Relaxed crystal structures

CoSnWO6 (P-31c), relaxed in r2SCAN+U+rVV10:
{"group": "P-31c", "cell": {"a": 5.193, "c": 8.81}, "sites": [["Co", "2b", 0, 0, 0], ["Sn", "2c", "1/3", "2/3", 0.25], ["W", "2d", "2/3", "1/3", 0.25], ["O", "12i", 0.0196, 0.3603, 0.63]]}

CoSnWO6 (P-31c), relaxed in r2SCAN+U+rVV10:
{"group": "P-31c", "cell": {"a": 5.06, "c": 8.978}, "sites": [["Sn", "2b", 0, 0, 0], ["Co", "2c", "1/3", "2/3", 0.25], ["W", "2d", "2/3", "1/3", 0.25], ["O", "12i", 0.0258, 0.3488, 0.6297]]}

CoSnWO6 (P42nm), relaxed in r2SCAN+U+rVV10:
{"group": "P4_2nm", "cell": {"a": 4.702, "c": 9.229}, "sites": [["Co", "2a", 0, 0, 0], ["Sn", "2a", 0, 0, 0.3302], ["W", "2a", 0, 0, 0.6681], ["O", "4c", 0.31, 0.31, 0.0077], ["O", "4c", 0.3045, 0.3045, 0.3172], ["O", "4c", 0.2893, 0.2893, 0.6689]]}

CoSnWO6 (Pbcn), relaxed in r2SCAN+U+rVV10:
{"group": "Pbcn", "cell": {"a": 4.657, "b": 17.108, "c": 5.071}, "sites": [["Co", "4c", 0, 0.0539, 0.25], ["W", "4c", 0, 0.3954, 0.25], ["Sn", "4c", 0, 0.7219, 0.25], ["O", "8d", 0.2825, 0.1293, 0.4422], ["O", "8d", 0.2572, 0.4599, 0.4002], ["O", "8d", 0.272, 0.7991, 0.4158]]}

CoSnWO6 (P-421m), relaxed in r2SCAN+U+rVV10:
{"group": "P-42_1m", "cell": {"a": 4.676, "c": 9.296}, "sites": [["Co", "2c", 0, 0.5, 0.0849], ["Sn", "2c", 0, 0.5, 0.4154], ["W", "2c", 0, 0.5, 0.7689], ["O", "4e", 0.2998, 0.7998, 0.0979], ["O", "4e", 0.3095, 0.8095, 0.4092], ["O", "4e", 0.2882, 0.7882, 0.7459]]}

CoSnWO6 (Pbcn), relaxed in r2SCAN+U+rVV10:
{"group": "Pbcn", "cell": {"a": 4.554, "b": 17.162, "c": 5.152}, "sites": [["Sn", "4c", 0, 0.0507, 0.25], ["W", "4c", 0, 0.3719, 0.25], ["Co", "4c", 0, 0.7178, 0.25], ["O", "8d", 0.2753, 0.1245, 0.4363], ["O", "8d", 0.2598, 0.4582, 0.4086], ["O", "8d", 0.2658, 0.7995, 0.4072]]}

CoSnWO6 (Pbcn), relaxed in r2SCAN+U+rVV10:
{"group": "Pbcn", "cell": {"a": 4.533, "b": 18.097, "c": 4.839}, "sites": [["Co", "4c", 0, 0.0404, 0.25], ["W", "4c", 0, 0.3882, 0.25], ["Sn", "4c", 0, 0.2072, 0.25], ["O", "8d", 0.239, 0.1245, 0.4399], ["O", "8d", 0.2436, 0.4539, 0.414], ["O", "8d", 0.2885, 0.2033, 0.9216]]}

CoSnWO6 (P2/c), relaxed in r2SCAN+U+rVV10:
{"group": "P2/c", "cell": {"a": 4.671, "b": 34.17, "c": 5.054, "beta": 90.23}, "sites": [["W", "2e", 0, 0.0292, 0.25], ["W", "2e", 0, 0.8649, 0.25], ["W", "2e", 0, 0.1935, 0.25], ["W", "2e", 0, 0.7012, 0.25], ["Co", "2f", 0.5, 0.9446, 0.25], ["Co", "2f", 0.5, 0.1088, 0.25], ["Co", "2f", 0.5, 0.7804, 0.25], ["Co", "2f", 0.5, 0.2733, 0.25], ["Sn", "2e", 0, 0.3575, 0.25], ["Sn", "2f", 0.5, 0.6143, 0.25], ["Sn", "2f", 0.5, 0.4431, 0.25], ["Sn", "2e", 0, 0.5286, 0.25], ["O", "4g", 0.2148, 0.018, 0.9348], ["O", "4g", 0.2582, 0.0616, 0.3974], ["O", "4g", 0.2582, 0.1026, 0.8975], ["O", "4g", 0.2149, 0.1463, 0.4349], ["O", "4g", 0.2148, 0.1822, 0.9351], ["O", "4g", 0.2579, 0.226, 0.3977], ["O", "4g", 0.2573, 0.2665, 0.9003], ["O", "4g", 0.2171, 0.3112, 0.4423], ["O", "4g", 0.2291, 0.3469, 0.9168], ["O", "4g", 0.268, 0.3964, 0.4184], ["O", "4g", 0.2666, 0.4323, 0.9192], ["O", "4g", 0.2333, 0.4821, 0.4199]]}

CoSnWO6 (P-1), relaxed in r2SCAN+U+rVV10:
{"group": "P-1", "cell": {"a": 4.663, "b": 5.708, "c": 30.498, "alpha": 87.41, "beta": 90.2, "gamma": 90.3}, "sites": [["W", "2i", -0.002, 0.1694, 0.0404], ["W", "2i", 0.0076, 0.7892, 0.1212], ["W", "2i", -0.0023, 0.1297, 0.2018], ["W", "2i", 0.0151, 0.7604, 0.2826], ["Co", "2i", 0.502, 0.6526, 0.0405], ["Co", "2i", 0.5018, 0.3068, 0.121], ["Co", "2i", 0.5104, 0.6091, 0.2028], ["Co", "2i", 0.5007, 0.2605, 0.2844], ["Sn", "2i", -0.0027, 0.0722, 0.3679], ["Sn", "2i", 0.5047, 0.5628, 0.3687], ["Sn", "2i", 0, 0.3552, 0.4563], ["Sn", "2i", 0.4973, 0.8571, 0.4558], ["O", "2i", 0.2587, 0.3588, 0.0646], ["O", "2i", 0.2199, 0.8762, 0.07], ["O", "2i", 0.7431, 0.3714, 0.0161], ["O", "2i", 0.784, 0.8905, 0.011], ["O", "2i", 0.2622, 0.5878, 0.1458], ["O", "2i", 0.2193, 0.0692, 0.1506], ["O", "2i", 0.7464, 0.6006, 0.097], ["O", "2i", 0.7849, 0.083, 0.0917], ["O", "2i", 0.2605, 0.3143, 0.2265], ["O", "2i", 0.2232, 0.8287, 0.2315], ["O", "2i", 0.7472, 0.3347, 0.1776], ["O", "2i", 0.7881, 0.8497, 0.1725], ["O", "2i", 0.2571, 0.5508, 0.3102], ["O", "2i", 0.2023, 0.0324, 0.3095], ["O", "2i", 0.7447, 0.5678, 0.2606], ["O", "2i", 0.7811, 0.0401, 0.2521], ["O", "2i", 0.7007, 0.2933, 0.3417], ["O", "2i", 0.7832, 0.7982, 0.3375], ["O", "2i", 0.2946, 0.8416, 0.3953], ["O", "2i", 0.2028, 0.3454, 0.3964], ["O", "2i", 0.7052, 0.5812, 0.4285], ["O", "2i", 0.7999, 0.0763, 0.4286], ["O", "2i", 0.2998, 0.1344, 0.4837], ["O", "2i", 0.202, 0.6337, 0.4838]]}

CoSnWO6 (P2), relaxed in r2SCAN+U+rVV10:
{"group": "P2", "cell": {"a": 4.605, "b": 35.588, "c": 4.923, "beta": 89.7}, "sites": [["W", "1a", 0, 0.0297, 0], ["W", "1a", 0, 0.191, 0], ["W", "1a", 0, 0.3519, 0], ["W", "1a", 0, 0.5122, 0], ["W", "1b", 0, 0.1336, 0.5], ["W", "1b", 0, 0.2944, 0.5], ["W", "1b", 0, 0.4554, 0.5], ["W", "1b", 0, 0.6206, 0.5], ["Co", "1d", 0.5, 0.0564, 0.5], ["Co", "1d", 0.5, 0.2168, 0.5], ["Co", "1d", 0.5, 0.3776, 0.5], ["Co", "1d", 0.5, 0.5405, 0.5], ["Co", "1c", 0.5, 0.1076, 0], ["Co", "1c", 0.5, 0.2687, 0], ["Co", "1c", 0.5, 0.4294, 0], ["Co", "1c", 0.5, 0.5864, 0], ["Sn", "1c", 0.5, 0.6688, 0], ["Sn", "1c", 0.5, 0.7582, 0], ["Sn", "1c", 0.5, 0.8482, 0], ["Sn", "1c", 0.5, 0.9395, 0], ["Sn", "1b", 0, 0.7121, 0.5], ["Sn", "1b", 0, 0.8016, 0.5], ["Sn", "1b", 0, 0.8901, 0.5], ["Sn", "1b", 0, 0.9762, 0.5], ["O", "2e", 0.2231, 0.0192, 0.6858], ["O", "2e", 0.2194, 0.1793, 0.6816], ["O", "2e", 0.2195, 0.3401, 0.6817], ["O", "2e", 0.221, 0.5012, 0.6815], ["O", "2e", 0.2548, 0.0615, 0.1516], ["O", "2e", 0.2572, 0.2226, 0.1506], ["O", "2e", 0.2573, 0.3834, 0.1507], ["O", "2e", 0.2565, 0.5434, 0.1567], ["O", "2e", 0.2575, 0.1021, 0.6513], ["O", "2e", 0.2572, 0.2628, 0.6507], ["O", "2e", 0.257, 0.4237, 0.6501], ["O", "2e", 0.2429, 0.5873, 0.6597], ["O", "2e", 0.2196, 0.1453, 0.1817], ["O", "2e", 0.2195, 0.3061, 0.1817], ["O", "2e", 0.2188, 0.4667, 0.1805], ["O", "2e", 0.2609, 0.6274, 0.1931], ["O", "2e", 0.2083, 0.6669, 0.675], ["O", "2e", 0.2066, 0.7571, 0.6833], ["O", "2e", 0.2098, 0.8463, 0.6814], ["O", "2e", 0.2307, 0.9343, 0.6698], ["O", "2e", 0.2925, 0.7132, 0.1819], ["O", "2e", 0.2933, 0.8028, 0.1825], ["O", "2e", 0.2858, 0.8929, 0.1754], ["O", "2e", 0.2428, 0.9823, 0.1594]]}

CoSnWO6 (P-1), relaxed in r2SCAN+U+rVV10:
{"group": "P-1", "cell": {"a": 4.655, "b": 5.702, "c": 15.433, "alpha": 97.99, "beta": 90.33, "gamma": 90.61}, "sites": [["W", "2i", -0.0093, 0.2103, 0.0801], ["W", "2i", 0.0153, 0.9202, 0.2415], ["Co", "2i", 0.5079, 0.6902, 0.0824], ["Co", "2i", 0.4991, 0.4238, 0.2448], ["Sn", "2i", -0.0035, 0.3167, 0.4112], ["Sn", "2i", 0.5074, 0.8079, 0.414], ["O", "2i", 0.257, 0.4191, 0.1295], ["O", "2i", 0.221, 0.9384, 0.1397], ["O", "2i", 0.742, 0.391, 0.0312], ["O", "2i", 0.7852, 0.9005, 0.0219], ["O", "2i", 0.2559, 0.7388, 0.2968], ["O", "2i", 0.2013, 0.2199, 0.295], ["O", "2i", 0.7424, 0.7053, 0.1975], ["O", "2i", 0.7779, 0.1697, 0.1803], ["O", "2i", 0.7, 0.5121, 0.3593], ["O", "2i", 0.7813, 0.0128, 0.3506], ["O", "2i", 0.2897, 0.1096, 0.4666], ["O", "2i", 0.2028, 0.6189, 0.4685]]}
